Relaxed structures: Fd-3m LuRh2(110) on C2/c Ta6S(100)

2 cells of LuRh2(110) on 1 of Ta6S(100), with [1-10] along [010]; the film is strained by +0.6% and +0.1% in the plane and −0.1% along its normal. The learned potential PET-MAD placed the film on the substrate, for up to three pairs of terminations. DFT then relaxed up to 6 Å on each side of the interface, with the rest of the substrate held and the rest of the film rigid, and the same atoms of each slab alone.

The interface (20 Lu, 40 Rh, 8 S and 48 Ta atoms), relaxed in r2SCAN+rVV10:
116
Lattice="5.2564 0 0 0 14.7908 0 0 0 38.4" pbc="T T F"
Ta 4.526 1.657 6.946
Ta 0.736 9.05 6.946
Ta 1.833 0.396 7.109
Ta 3.429 7.788 7.109
S 3.033 5.347 7.224
S 2.228 12.743 7.227
Ta 1.788 3.217 7.622
Ta 3.472 10.611 7.624
Ta 0.867 6.418 8.148
Ta 4.397 13.814 8.147
Ta 4.508 3.817 8.773
Ta 0.751 11.213 8.773
Ta 0.51 1.297 9.425
Ta 3.142 1.381 9.377
Ta 4.747 8.695 9.422
Ta 2.116 8.775 9.379
Ta 3.387 6.262 9.726
Ta 1.871 13.66 9.726
Ta 1.804 3.774 10.437
Ta 3.45 11.169 10.44
S 0.485 12.09 11.049
S 4.773 4.695 11.051
Ta 0.909 6.734 11.09
Ta 4.347 14.127 11.092
Ta 4.395 2.384 11.671
Ta 0.86 9.779 11.672
Ta 1.853 0.997 11.97
Ta 3.404 8.392 11.97
Ta 3.404 5.668 12.873
Ta 1.853 13.063 12.873
Ta 0.818 4.322 13.193
Ta 4.44 11.718 13.193
S 0.509 1.97 13.748
S 4.748 9.365 13.748
Ta 0.866 7.334 13.812
Ta 4.392 14.729 13.812
Ta 3.363 2.92 14.384
Ta 1.896 10.316 14.382
Ta 1.957 0.413 15.2
Ta 3.302 7.809 15.2
Ta 4.612 5.352 15.494
Ta 0.647 12.747 15.494
Ta 1.998 5.306 15.552
Ta 3.261 12.701 15.552
Ta 0.588 2.833 15.964
Ta 4.671 10.228 15.964
Ta 4.523 0.242 16.888
Ta 0.736 7.637 16.887
Ta 3.207 3.347 17.284
Ta 2.052 10.742 17.284
S 1.879 1.203 17.571
S 3.382 8.598 17.571
Ta 0.503 4.917 17.95
Ta 4.757 12.312 17.95
Ta 3.091 6.203 18.115
Ta 2.17 13.598 18.115
Rh 0.085 2.257 18.659
Rh 5.176 9.652 18.659
Rh 4.084 4.349 19.846
Rh 1.18 11.744 19.844
Lu 2.67 1.66 20.072
Rh 1.509 4.318 20.101
Lu 0.142 7.139 20.125
Lu 2.594 9.054 20.072
Rh 3.756 11.712 20.103
Lu 5.122 14.535 20.124
Rh 2.801 6.319 21.101
Rh 2.464 13.714 21.099
Rh 0.017 2.507 21.336
Rh 5.251 9.902 21.336
Rh 3.903 0.64 22.6
Lu 2.653 3.459 22.643
Lu 0.039 5.255 22.603
Rh 1.365 8.036 22.601
Lu 2.617 10.854 22.643
Lu 5.23 12.651 22.602
Rh 1.28 0.643 22.651
Rh 3.988 8.039 22.652
Rh 5.229 2.513 23.876
Rh 2.652 6.171 23.876
Rh 0.041 9.909 23.875
Rh 2.617 13.566 23.876
Lu 2.635 1.546 25.187
Rh 1.321 4.32 25.187
Rh 3.949 4.321 25.186
Lu 0.006 7.095 25.187
Lu 2.635 8.942 25.187
Rh 1.321 11.716 25.187
Rh 3.949 11.716 25.186
Lu 0.006 14.49 25.187
Rh 0.006 2.456 26.449
Rh 0.006 9.851 26.449
Rh 2.637 6.148 26.554
Rh 2.637 13.543 26.554
Rh 1.33 0.635 27.785
Rh 3.942 0.635 27.788
Lu 2.635 3.421 27.781
Lu 0.009 5.243 27.776
Rh 1.33 8.03 27.785
Rh 3.942 8.031 27.788
Lu 2.635 10.816 27.781
Lu 0.009 12.639 27.776
Rh 0.013 2.509 28.992
Rh 0.013 9.904 28.992
Rh 2.633 6.255 29.23
Rh 2.633 13.651 29.23
Rh 3.951 4.315 30.246
Rh 3.951 11.71 30.246
Rh 1.32 4.314 30.251
Lu 0.007 7.07 30.332
Rh 1.32 11.709 30.251
Lu 0.007 14.466 30.332
Lu 2.637 1.73 30.45
Lu 2.637 9.126 30.45
Rh 0.009 2.162 31.488
Rh 0.009 9.557 31.488

The strained slab of Fd-3m LuRh2(110) alone (20 Lu and 40 Rh atoms), relaxed in r2SCAN+rVV10:
60
Lattice="5.2564 0 0 0 14.7908 0 0 0 25.92" pbc="T T F"
Rh 0.014 2.16 6.663
Rh 0.015 9.555 6.663
Lu 2.643 1.737 7.699
Lu 2.643 9.131 7.7
Lu 0.015 7.094 7.835
Lu 0.015 14.49 7.835
Rh 1.322 4.311 7.924
Rh 3.961 4.312 7.924
Rh 1.323 11.707 7.924
Rh 3.962 11.707 7.924
Rh 2.641 6.246 8.98
Rh 2.641 13.641 8.98
Rh 0.013 2.493 9.175
Rh 0.013 9.888 9.176
Rh 1.333 0.638 10.377
Rh 3.95 0.638 10.376
Lu 2.641 3.432 10.369
Lu 0.013 5.247 10.361
Rh 1.336 8.035 10.377
Rh 3.954 8.031 10.377
Lu 2.641 10.827 10.369
Lu 0.013 12.642 10.361
Rh 0.014 2.501 11.686
Rh 2.641 6.163 11.654
Rh 0.014 9.896 11.686
Rh 2.641 13.559 11.654
Lu 2.642 1.551 12.969
Rh 1.327 4.324 12.969
Rh 3.955 4.325 12.969
Lu 0.013 7.099 12.969
Lu 2.642 8.946 12.969
Rh 1.327 11.72 12.969
Rh 3.955 11.72 12.969
Lu 0.013 14.494 12.969
Rh 0.013 2.46 14.232
Rh 0.013 9.855 14.232
Rh 2.643 6.152 14.336
Rh 2.643 13.547 14.336
Rh 1.337 0.639 15.567
Rh 3.948 0.64 15.57
Lu 2.642 3.425 15.563
Lu 0.015 5.247 15.558
Rh 1.337 8.035 15.567
Rh 3.948 8.035 15.57
Lu 2.642 10.82 15.563
Lu 0.015 12.643 15.558
Rh 0.019 2.513 16.775
Rh 0.019 9.908 16.775
Rh 2.64 6.26 17.012
Rh 2.64 13.655 17.012
Rh 1.327 4.318 18.033
Rh 3.958 4.319 18.028
Rh 1.327 11.713 18.033
Rh 3.958 11.715 18.028
Lu 0.013 7.075 18.114
Lu 0.013 14.47 18.114
Lu 2.644 1.734 18.233
Lu 2.644 9.13 18.233
Rh 0.015 2.166 19.27
Rh 0.015 9.561 19.27

The interface (20 Lu, 40 Rh, 8 S and 48 Ta atoms), relaxed in r2SCAN+rVV10:
116
Lattice="5.2564 0 0 0 14.7908 0 0 0 38.4" pbc="T T F"
Ta 4.526 1.657 7.378
Ta 0.736 9.05 7.378
Ta 1.833 0.396 7.541
Ta 3.429 7.788 7.541
S 3.033 5.347 7.656
S 2.228 12.743 7.659
Ta 1.788 3.217 8.054
Ta 3.472 10.611 8.056
Ta 0.867 6.418 8.58
Ta 4.397 13.814 8.579
Ta 4.508 3.817 9.205
Ta 0.751 11.213 9.205
Ta 3.142 1.381 9.809
Ta 2.116 8.775 9.811
Ta 0.51 1.297 9.857
Ta 4.747 8.695 9.854
Ta 3.387 6.262 10.158
Ta 1.871 13.66 10.158
Ta 1.804 3.774 10.869
Ta 3.45 11.169 10.872
S 4.773 4.695 11.483
Ta 0.909 6.734 11.522
S 0.485 12.09 11.481
Ta 4.347 14.127 11.524
Ta 4.395 2.384 12.103
Ta 0.86 9.779 12.104
Ta 1.853 0.997 12.402
Ta 3.404 8.392 12.402
Ta 3.404 5.668 13.305
Ta 1.853 13.063 13.305
Ta 0.85 4.315 13.631
Ta 4.406 11.71 13.631
S 0.475 1.964 14.191
Ta 0.944 7.333 14.225
S 4.78 9.36 14.193
Ta 4.311 14.729 14.225
Ta 3.423 2.921 14.853
Ta 1.831 10.316 14.855
Ta 1.834 0.384 15.552
Ta 3.42 7.779 15.551
Ta 4.759 5.36 15.934
Ta 0.495 12.755 15.935
Ta 2.12 5.304 15.986
Ta 3.133 12.699 15.986
Ta 0.675 2.856 16.429
Ta 4.578 10.251 16.43
Ta 4.344 0.283 17.337
Ta 0.908 7.679 17.336
Ta 3.436 3.444 17.781
Ta 1.816 10.84 17.784
S 2.005 1.355 17.884
S 3.246 8.75 17.884
Ta 3.513 6.334 18.221
Ta 1.739 13.73 18.222
Ta 0.783 4.889 18.558
Ta 4.469 12.285 18.559
Rh 0.299 2.238 19.203
Rh 4.951 9.632 19.203
Rh 2.114 6.448 20.192
Rh 3.136 13.844 20.194
Rh 4.067 4.248 20.303
Rh 1.18 11.641 20.306
Lu 2.93 1.695 20.532
Lu 2.319 9.088 20.534
Lu 4.952 7.061 20.938
Lu 0.297 14.459 20.936
Rh 1.424 4.044 20.961
Rh 3.821 11.438 20.96
Rh 5.239 2.248 22.071
Rh 0.006 9.643 22.071
Rh 2.927 5.573 22.412
Rh 2.318 12.968 22.411
Rh 3.921 0.249 23.326
Rh 1.324 7.645 23.323
Rh 1.342 0.394 23.447
Lu 0.107 4.898 23.418
Rh 3.903 7.788 23.448
Lu 5.136 12.295 23.417
Lu 2.696 3.015 23.459
Lu 2.547 10.412 23.46
Rh 5.204 2.123 24.746
Rh 0.039 9.519 24.746
Rh 2.632 5.969 24.869
Rh 2.609 13.364 24.869
Lu 2.622 1.238 26.03
Rh 1.308 4.011 26.031
Rh 3.936 4.012 26.03
Lu 5.25 6.786 26.03
Lu 2.622 8.633 26.03
Rh 1.308 11.407 26.031
Rh 3.936 11.407 26.03
Lu 5.25 14.181 26.03
Rh 5.249 2.191 27.39
Rh 2.623 5.831 27.389
Rh 5.249 9.586 27.39
Rh 2.623 13.227 27.389
Rh 1.316 0.319 28.598
Rh 3.944 0.306 28.601
Lu 2.623 3.127 28.554
Lu 5.253 4.892 28.553
Rh 1.316 7.715 28.598
Rh 3.944 7.702 28.601
Lu 2.623 10.522 28.554
Lu 5.253 12.288 28.553
Rh 5.251 2.071 30.037
Rh 2.619 5.95 30.038
Rh 5.251 9.466 30.037
Rh 2.619 13.345 30.038
Rh 1.314 4.006 31.016
Rh 3.941 4.014 31.014
Rh 1.314 11.402 31.016
Rh 3.941 11.41 31.014
Lu 2.624 1.362 31.055
Lu 5.249 6.652 31.058
Lu 2.624 8.757 31.055
Lu 5.249 14.048 31.058

The strained slab of Fd-3m LuRh2(110) alone (20 Lu and 40 Rh atoms), relaxed in r2SCAN+rVV10:
60
Lattice="5.2564 0 0 0 14.7908 0 0 0 25.6" pbc="T T F"
Rh 5.245 1.931 7.135
Rh 2.617 6.127 7.134
Rh 5.245 9.326 7.135
Rh 2.617 13.522 7.134
Lu 2.617 1.329 8.115
Lu 5.245 6.726 8.114
Lu 2.617 8.724 8.115
Lu 5.245 14.121 8.114
Rh 1.302 4.029 8.308
Rh 3.93 4.029 8.308
Rh 1.302 11.424 8.308
Rh 3.93 11.424 8.308
Rh 5.244 2.194 9.652
Rh 2.616 5.865 9.652
Rh 5.244 9.589 9.652
Rh 2.616 13.26 9.652
Lu 2.615 3.116 10.793
Lu 5.244 4.941 10.794
Lu 2.615 10.512 10.793
Lu 5.244 12.337 10.794
Rh 1.302 0.332 10.874
Rh 3.93 0.331 10.874
Rh 1.302 7.727 10.874
Rh 3.93 7.726 10.874
Rh 5.243 2.165 12.224
Rh 2.614 5.894 12.224
Rh 5.243 9.56 12.224
Rh 2.614 13.289 12.224
Lu 2.615 1.256 13.455
Rh 1.301 4.029 13.456
Rh 3.929 4.03 13.455
Lu 5.243 6.804 13.456
Lu 2.615 8.651 13.455
Rh 1.301 11.425 13.456
Rh 3.929 11.425 13.455
Lu 5.243 14.199 13.456
Rh 5.242 2.209 14.815
Rh 2.616 5.849 14.814
Rh 5.242 9.604 14.815
Rh 2.616 13.245 14.814
Rh 1.309 0.338 16.023
Rh 3.937 0.324 16.026
Lu 2.616 3.145 15.979
Lu 5.246 4.91 15.978
Rh 1.309 7.733 16.023
Rh 3.937 7.72 16.026
Lu 2.616 10.54 15.979
Lu 5.246 12.306 15.978
Rh 5.244 2.089 17.462
Rh 2.612 5.968 17.463
Rh 5.244 9.485 17.462
Rh 2.612 13.364 17.463
Rh 1.307 4.024 18.441
Rh 3.934 4.032 18.439
Rh 1.307 11.42 18.441
Rh 3.934 11.428 18.439
Lu 2.617 1.38 18.48
Lu 5.242 6.67 18.483
Lu 2.617 8.775 18.48
Lu 5.242 14.066 18.483

The interface (20 Lu, 40 Rh, 8 S and 48 Ta atoms), relaxed in r2SCAN+rVV10:
116
Lattice="5.2564 0 0 0 14.7908 0 0 0 38.4" pbc="T T F"
Ta 4.526 1.657 6.997
Ta 0.736 9.05 6.997
Ta 1.833 0.396 7.16
Ta 3.429 7.788 7.16
S 3.033 5.347 7.274
S 2.228 12.743 7.277
Ta 1.788 3.217 7.673
Ta 3.472 10.611 7.675
Ta 0.867 6.418 8.199
Ta 4.397 13.814 8.198
Ta 4.508 3.817 8.823
Ta 0.751 11.213 8.824
Ta 3.142 1.381 9.428
Ta 2.116 8.775 9.429
Ta 0.51 1.297 9.475
Ta 4.747 8.695 9.473
Ta 3.387 6.262 9.777
Ta 1.871 13.66 9.776
Ta 1.804 3.774 10.488
Ta 3.45 11.169 10.49
S 4.773 4.695 11.102
Ta 0.909 6.734 11.141
S 0.485 12.09 11.1
Ta 4.347 14.127 11.142
Ta 4.395 2.384 11.722
Ta 0.86 9.779 11.722
Ta 1.853 0.997 12.021
Ta 3.404 8.392 12.021
Ta 3.404 5.668 12.924
Ta 1.853 13.063 12.924
Ta 0.795 4.33 13.256
Ta 4.461 11.726 13.256
S 0.506 1.992 13.813
S 4.749 9.388 13.815
Ta 0.849 7.34 13.859
Ta 4.406 14.736 13.859
Ta 3.323 2.938 14.413
Ta 1.932 10.333 14.413
Ta 1.948 0.417 15.195
Ta 3.307 7.812 15.195
Ta 1.962 5.292 15.588
Ta 4.599 5.353 15.573
Ta 0.655 12.748 15.573
Ta 3.292 12.688 15.588
Ta 0.504 2.835 16.066
Ta 4.749 10.231 16.068
Ta 4.566 0.209 16.898
Ta 0.688 7.606 16.898
Ta 3.157 3.316 17.28
Ta 2.095 10.711 17.28
S 3.521 8.659 17.549
S 1.731 1.265 17.55
Ta 3.167 6.255 17.882
Ta 2.085 13.651 17.882
Ta 0.455 4.921 18.256
Ta 4.797 12.317 18.256
Lu 0.247 2.057 19.665
Rh 1.363 6.915 19.687
Lu 5.003 9.452 19.664
Rh 3.887 14.311 19.688
Lu 2.907 4.09 20.204
Rh 4.019 6.758 20.153
Lu 2.343 11.485 20.204
Rh 1.231 14.153 20.152
Rh 0.273 4.844 20.989
Rh 4.976 12.24 20.99
Rh 2.751 1.315 21.138
Rh 2.498 8.71 21.137
Lu 0.035 0.438 22.491
Rh 4.128 3.112 22.496
Rh 1.475 3.185 22.544
Lu 5.214 7.834 22.491
Rh 1.121 10.508 22.496
Rh 3.774 10.58 22.544
Lu 2.616 6.006 22.591
Lu 2.633 13.401 22.591
Rh 0.036 5.066 23.717
Rh 5.213 12.461 23.718
Rh 2.693 1.284 23.755
Rh 2.555 8.679 23.755
Lu 5.252 2.246 25.078
Lu 2.625 4.094 25.078
Rh 1.31 6.867 25.078
Rh 3.938 6.868 25.078
Lu 5.252 9.642 25.078
Lu 2.625 11.489 25.078
Rh 1.31 14.263 25.078
Rh 3.938 14.263 25.078
Rh 2.624 1.321 26.383
Rh 5.252 5.019 26.383
Rh 2.624 8.716 26.383
Rh 5.252 12.414 26.383
Lu 5.253 0.394 27.743
Rh 1.31 3.169 27.684
Rh 3.938 3.171 27.686
Lu 2.624 5.939 27.744
Lu 5.253 7.789 27.743
Rh 1.31 10.564 27.684
Rh 3.938 10.567 27.686
Lu 2.624 13.335 27.744
Rh 2.627 1.321 28.965
Rh 0 5.014 28.967
Rh 2.627 8.716 28.965
Rh 0 12.41 28.967
Rh 1.312 6.867 30.257
Rh 3.937 6.865 30.256
Rh 1.312 14.262 30.257
Rh 3.937 14.261 30.256
Lu 5.255 2.156 30.455
Lu 2.628 4.174 30.451
Lu 5.255 9.551 30.455
Lu 2.628 11.569 30.451
Rh 2.627 1.584 31.461
Rh 5.255 4.758 31.461
Rh 2.627 8.979 31.461
Rh 5.255 12.154 31.461

The strained slab of Fd-3m LuRh2(110) alone (20 Lu and 40 Rh atoms), relaxed in r2SCAN+rVV10:
60
Lattice="5.2564 0 0 0 14.7908 0 0 0 25.6" pbc="T T F"
Lu 5.247 2.245 7.116
Lu 2.619 4.316 7.116
Lu 5.247 9.641 7.116
Lu 2.619 11.711 7.116
Rh 1.306 6.978 7.181
Rh 3.934 6.98 7.181
Rh 1.306 14.373 7.181
Rh 3.934 14.375 7.181
Rh 2.618 1.559 8.118
Rh 5.246 5.003 8.118
Rh 2.618 8.955 8.118
Rh 5.246 12.398 8.118
Lu 5.247 0.45 9.59
Rh 1.306 3.283 9.572
Rh 3.934 3.28 9.572
Lu 2.619 6.112 9.59
Lu 5.247 7.846 9.59
Rh 1.306 10.678 9.572
Rh 3.934 10.675 9.572
Lu 2.619 13.508 9.59
Rh 2.618 1.391 10.777
Rh 5.246 5.172 10.777
Rh 2.618 8.786 10.777
Rh 5.246 12.567 10.777
Lu 5.246 2.358 12.122
Lu 2.619 4.205 12.122
Rh 1.304 6.979 12.122
Rh 3.932 6.979 12.122
Lu 5.246 9.753 12.122
Lu 2.619 11.6 12.122
Rh 1.304 14.374 12.122
Rh 3.932 14.375 12.122
Rh 2.618 1.432 13.427
Rh 5.246 5.13 13.428
Rh 2.618 8.828 13.427
Rh 5.246 12.526 13.428
Rh 1.304 3.28 14.728
Rh 3.932 3.283 14.73
Rh 1.304 10.675 14.728
Rh 3.932 10.678 14.73
Lu 5.247 0.505 14.787
Lu 2.618 6.051 14.788
Lu 5.247 7.901 14.787
Lu 2.618 13.446 14.788
Rh 2.621 1.432 16.009
Rh 5.251 5.126 16.011
Rh 2.621 8.827 16.009
Rh 5.251 12.521 16.011
Rh 1.306 6.978 17.301
Rh 3.931 6.977 17.3
Rh 1.306 14.373 17.301
Rh 3.931 14.372 17.3
Lu 5.249 2.267 17.499
Lu 2.622 4.285 17.496
Lu 5.249 9.663 17.499
Lu 2.622 11.68 17.496
Rh 2.62 1.695 18.505
Rh 5.249 4.87 18.505
Rh 2.62 9.091 18.505
Rh 5.249 12.265 18.505
